Relaxed surfaces of Ga2SnMgAs4 (I-4)

Miller indices refer to the conventional cell with roughly a = 5.9 Å, c = 11.7 Å. A slab's termination, or an adsorbate's site, needn't be the most stable one. Unless it was free, the lattice is the bulk crystal's, which may come from another functional.

A (102) slab (20 As, 10 Ga, 5 Mg and 5 Sn atoms), relaxed in r2SCAN with the first 8 atoms held:
40
Lattice="5.8677 0 0 0 16.5296 0 0 0 22.7532" pbc="T T F"
As 1.451 0.091 11.292
As 1.587 4.105 11.321
As 1.347 12.347 11.343
Ga 2.934 2.049 11.354
Ga 2.934 6.182 11.354
Mg 2.934 10.314 11.354
Sn 2.934 14.447 11.354
As 1.483 8.185 11.461
As 1.497 4.256 6.855
As 1.105 0.092 6.999
As 1.403 8.269 7.052
As 1.273 12.266 7.053
Mg 2.509 14.474 7.539
Sn 2.567 2.069 7.676
Ga 2.569 6.238 7.711
Ga 2.536 10.361 7.727
Mg 0.112 4.122 9.141
Ga 0.09 12.436 9.171
As 4.505 14.443 9.201
Ga 0.041 16.483 9.242
As 4.346 6.14 9.32
Sn 5.849 8.286 9.283
As 4.419 10.468 9.252
As 4.487 2.003 9.414
As 4.329 1.971 13.377
As 4.375 6.263 13.404
As 4.578 10.276 13.382
Ga 5.864 12.39 13.427
Sn 0.013 4.102 13.462
Ga 0.055 8.174 13.494
As 4.451 14.403 13.505
Mg 0.131 16.51 13.591
Ga 2.514 1.977 15.018
Sn 2.57 10.319 14.987
Ga 2.556 14.492 15.002
Mg 2.516 6.076 15.19
As 1.277 12.486 15.59
As 1.201 8.277 15.681
As 1.226 3.896 15.76
As 1.526 16.47 15.823

A (100) slab (16 As, 8 Ga, 4 Mg and 4 Sn atoms), relaxed in r2SCAN:
32
Lattice="5.8677 0 0 0 11.6407 0 0 0 26.0871" pbc="T T F"
As 3.716 9.636 7.181
As 1.892 7.895 7.287
Sn 2.6 0.06 8.555
Ga 5.737 8.871 8.586
Mg 0.659 2.179 8.953
Ga 2.665 6.387 8.997
As 1.628 4.379 9.999
As 4.376 1.383 10.132
As 4.59 7.269 10.068
As 1.178 10.195 10.191
Ga 3.026 2.92 11.507
Mg 2.887 8.733 11.47
Ga 5.787 0.031 11.626
Sn 0.056 5.735 11.667
As 1.436 1.522 12.897
As 4.477 10.094 13.004
As 4.325 4.273 13.083
As 1.498 7.343 13.19
Sn 2.878 11.555 14.42
Ga 3.015 5.851 14.461
Mg 0.047 2.913 14.617
Ga 5.776 8.74 14.58
As 1.755 4.375 15.896
As 4.212 1.448 16.019
As 4.426 7.203 15.955
As 1.306 10.2 16.088
Ga 0.269 0.567 17.09
Mg 2.275 7.999 17.134
Ga 3.064 3.051 17.501
Sn 0.334 5.881 17.532
As 1.042 2.075 18.8
As 5.085 3.816 18.906

A (110) slab (12 As, 6 Ga, 3 Mg and 3 Sn atoms), relaxed in r2SCAN with the first 8 atoms held:
24
Lattice="7.1478 0 0 -2.331 6.7571 0 0 0 24.8622" pbc="T T F"
As 3.576 2.456 11.309
Ga 3.574 0 11.405
Mg -1.165 3.379 11.405
As -1.078 5.954 11.501
As 2.458 6.009 13.406
Ga 0 0 13.48
Sn 2.408 3.379 13.48
As -0.062 2.474 13.553
As 3.476 2.745 7.118
As -1.325 5.93 7.062
Mg 3.307 0.233 7.595
Ga 5.593 3.629 7.723
As 0.07 2.639 9.243
Ga 2.454 3.352 9.224
Sn -0.002 0.014 9.283
As 2.363 5.833 9.431
As -1.081 5.82 15.447
Ga -1.149 3.359 15.583
As 3.674 2.539 15.657
Mg 1.351 6.704 15.669
Sn 6.878 0.155 17.204
Ga 2.16 3.655 17.154
As -0.049 2.716 17.761
As 2.344 5.902 18.047

A (121) slab (16 As, 8 Ga, 4 Mg and 4 Sn atoms), relaxed in r2SCAN with the first 12 atoms held:
32
Lattice="7.1478 0 0 0.0774 10.952 0 0 0 24.3126" pbc="T T F"
As 4.768 5.419 10.537
Ga 2.408 4.699 10.753
As 3.649 9.502 11.132
Mg 1.243 8.611 11.393
As 2.47 2.381 11.622
Sn 7.148 1.572 12.033
As 1.155 6.191 12.28
Ga 5.982 5.485 12.673
As 7.176 10.117 13.097
Ga 4.817 9.397 13.313
As 5.98 3.248 13.692
Mg 3.574 2.358 13.953
As 3.291 8.639 7.309
As 2.558 0.076 7.795
Ga 1.578 7.102 8.143
As 1.71 4.738 8.354
Ga 0.424 10.832 8.735
Mg 6.5 4.093 9.109
As 7.066 8.537 9.076
Sn 4.619 7.837 9.481
As 5.946 1.555 9.633
Ga 3.563 0.711 10.034
As 4.757 7.041 14.14
Sn 2.272 6.241 14.676
As 3.633 10.822 14.895
Ga 1.249 10.215 15.287
Ga 0.495 2.786 15.489
As 2.537 3.922 15.877
Mg 6.287 7.615 16.022
As 1.536 8.033 16.477
As 0.157 0.859 16.888
Sn 4.612 0.98 17.034
